Relaxed crystal structures

Ag2F (P-3m1), relaxed in HSE06:
{"group": "P-3m1", "cell": {"a": 3.049, "c": 5.718}, "sites": [["Ag", "2d", "1/3", "2/3", 0.3053], ["F", "1a", 0, 0, 0]]}

AgF (Pm-3m), relaxed in HSE06:
{"group": "Pm-3m", "cell": {"a": 3.015}, "sites": [["Ag", "1a", 0, 0, 0], ["F", "1b", 0.5, 0.5, 0.5]]}

Ag3F2 (R-3), relaxed in HSE06:
{"group": "R-3", "cell": {"a": 5.936, "c": 17.039}, "sites": [["Ag", "18f", 0.2825, 0.021, 0.0669], ["F", "6c", 0, 0, 0.2047], ["F", "6c", 0, 0, 0.4107]]}

Ag2F (P-4m2), relaxed in HSE06:
{"group": "P-4m2", "cell": {"a": 2.975, "c": 5.612}, "sites": [["Ag", "2g", 0, 0.5, 0.3223], ["F", "1a", 0, 0, 0]]}

Ag5F3 (R32), relaxed in HSE06:
{"group": "R32", "cell": {"a": 8.324, "c": 7.816}, "sites": [["Ag", "9d", 0.1939, 0, 0], ["Ag", "6c", 0, 0, 0.2894], ["F", "9e", 0.2094, 0, 0.5]]}

Ag4BeF4 (F-43m), relaxed in HSE06:
{"group": "F-43m", "cell": {"a": 8.785}, "sites": [["Ag", "16e", 0.1096, 0.1096, 0.1096], ["Be", "4b", 0.5, 0.5, 0.5], ["F", "16e", 0.3967, 0.3967, 0.3967]]}

Ag3F2 (P63/mcm), relaxed in HSE06:
{"group": "P6_3/mcm", "cell": {"a": 5.756, "c": 5.319}, "sites": [["Ag", "6g", 0.2791, 0, 0.25], ["F", "4d", "1/3", "2/3", 0]]}

Ag3HgF3 (R3m), relaxed in HSE06:
{"group": "R3m", "cell": {"a": 7.129, "c": 8.708}, "sites": [["Hg", "3a", 0, 0, 0.185], ["Ag", "9b", 0.265, 0.1325, 0.9316], ["F", "9b", 0.6816, 0.8408, 0.3397]]}

Ag3F2 (I4/mmm), relaxed in HSE06:
{"group": "I4/mmm", "cell": {"a": 7.269, "c": 6.79}, "sites": [["Ag", "4e", 0, 0, 0.2924], ["Ag", "8i", 0.2683, 0, 0], ["F", "8j", 0.2128, 0.5, 0]]}

NaAg5F4 (I4mm), relaxed in HSE06:
{"group": "I4mm", "cell": {"a": 7.127, "c": 7.594}, "sites": [["Ag", "2a", 0, 0, 0.28], ["Na", "2a", 0, 0, 0.6395], ["Ag", "8d", 0.2668, 0, 0.0131], ["F", "8d", 0.2167, 0.5, -0.0067]]}

Ag3F2 (C2/m), relaxed in HSE06:
{"group": "C2/m", "cell": {"a": 6.191, "b": 10.473, "c": 6.402, "beta": 125.07}, "sites": [["Ag", "4i", 0.3835, 0, 0.1727], ["Ag", "8j", 0.0369, 0.1348, 0.2369], ["F", "8j", 0.6995, 0.1544, 0.3096]]}

Ag7F5 (P-1), relaxed in HSE06:
{"group": "P-1", "cell": {"a": 5.55, "b": 5.973, "c": 5.966, "alpha": 102.01, "beta": 100.33, "gamma": 97.55}, "sites": [["Ag", "2i", 0.3727, 0.9022, 0.1581], ["Ag", "2i", 0.1531, 0.2418, 0.974], ["Ag", "2i", 0.895, 0.192, 0.3258], ["Ag", "1h", 0.5, 0.5, 0.5], ["F", "2i", 0.1089, 0.5921, 0.2965], ["F", "2i", 0.3085, 0.1463, 0.5367], ["F", "1e", 0.5, 0.5, 0]]}

Ag3F2 (C2/m), relaxed in r2SCAN:
{"group": "C2/m", "cell": {"a": 6.193, "b": 10.393, "c": 6.351, "beta": 128.02}, "sites": [["Ag", "4i", 0.402, 0, 0.2108], ["Ag", "8j", 0.0312, 0.133, 0.2322], ["F", "8j", 0.7032, 0.1584, 0.3015]]}

Ag3F2 (C2/m), relaxed in HSE06:
{"group": "I2/m", "cell": {"a": 7.446, "b": 7.242, "c": 6.443, "beta": 96.42}, "sites": [["Ag", "4i", 0.0814, 0, 0.305], ["Ag", "4i", 0.2647, 0, 0.9378], ["Ag", "4g", 0, 0.2582, 0], ["F", "4i", 0.318, 0, 0.57], ["F", "4h", 0, 0.2807, 0.5]]}
